Relaxed point defects in AgNO2 (Imm2)

Each is one defect in a periodic cell, named by the atoms that it adds and removes. Nearby atoms may have rearranged, and its site needn't be the most stable one. Unless it was free, the lattice is the bulk crystal's, which may come from another functional.

N in place of one O atom (Ag16N17O31, charge -1), loosely relaxed in r2SCAN+rVV10:
64
Lattice="0 0 -10.2298 6.3186 6.3356 -5.1149 6.3186 -6.3356 -5.1149" pbc="T T T"
O 9.43 -1.074 -17.533
O 9.422 1.045 -17.533
N 7.887 3.177 -15.66
N 7.928 -3.147 -15.643
Ag 9.527 -0.009 -15.361
Ag 6.314 -6.315 -15.255
O 7.967 -4.239 -14.994
O 7.939 4.259 -15.004
O 7.875 -2.119 -14.926
O 7.845 2.138 -14.946
N 6.324 -0.02 -13.103
N 9.451 -0.012 -13.118
N 6.326 -6.296 -13.011
Ag 4.888 -3.425 -12.757
Ag 7.756 -3.428 -12.754
Ag 4.785 3.265 -12.797
Ag 7.812 3.268 -12.791
O 3.191 -1.091 -12.45
O 6.318 -1.088 -12.443
O 9.444 -1.079 -12.448
O 3.19 1.035 -12.423
O 6.32 1.031 -12.395
O 9.45 1.047 -12.428
O 6.311 5.187 -12.397
N 6.328 -5.314 -12.235
N 4.6 -3.115 -10.527
N 8.058 -3.118 -10.531
N 4.719 3.17 -10.532
N 7.939 3.168 -10.529
Ag 3.151 -0.007 -10.254
Ag 9.442 -0.007 -10.255
Ag 6.312 -6.167 -10.171
Ag 6.299 0.007 -10.237
O 4.775 -2.041 -9.885
O 7.859 -2.047 -9.889
O 4.747 2.097 -9.868
O 7.889 2.093 -9.87
O 4.584 -4.153 -9.788
O 8.072 -4.154 -9.788
O 4.707 4.212 -9.817
O 7.936 4.209 -9.811
N 3.235 -0.022 -7.989
N 6.329 0.012 -7.975
N 9.418 -0.016 -7.991
N 6.323 -6.319 -7.949
Ag 4.757 -3.162 -7.662
Ag 7.866 -3.162 -7.661
Ag 4.688 3.182 -7.667
Ag 7.904 3.18 -7.662
O 3.206 -1.082 -7.305
O 6.319 -1.039 -7.269
O 3.229 1.039 -7.299
O 6.319 1.077 -7.299
O 6.32 5.278 -7.295
O 6.325 -5.275 -7.229
N 4.723 -3.161 -5.414
N 4.764 3.194 -5.434
Ag 3.089 -0.014 -5.131
Ag 6.289 0.019 -5.108
O 4.682 -4.255 -4.771
O 4.697 4.28 -4.788
O 4.769 -2.137 -4.686
O 4.796 2.158 -4.712
N 3.2 -0.023 -2.887
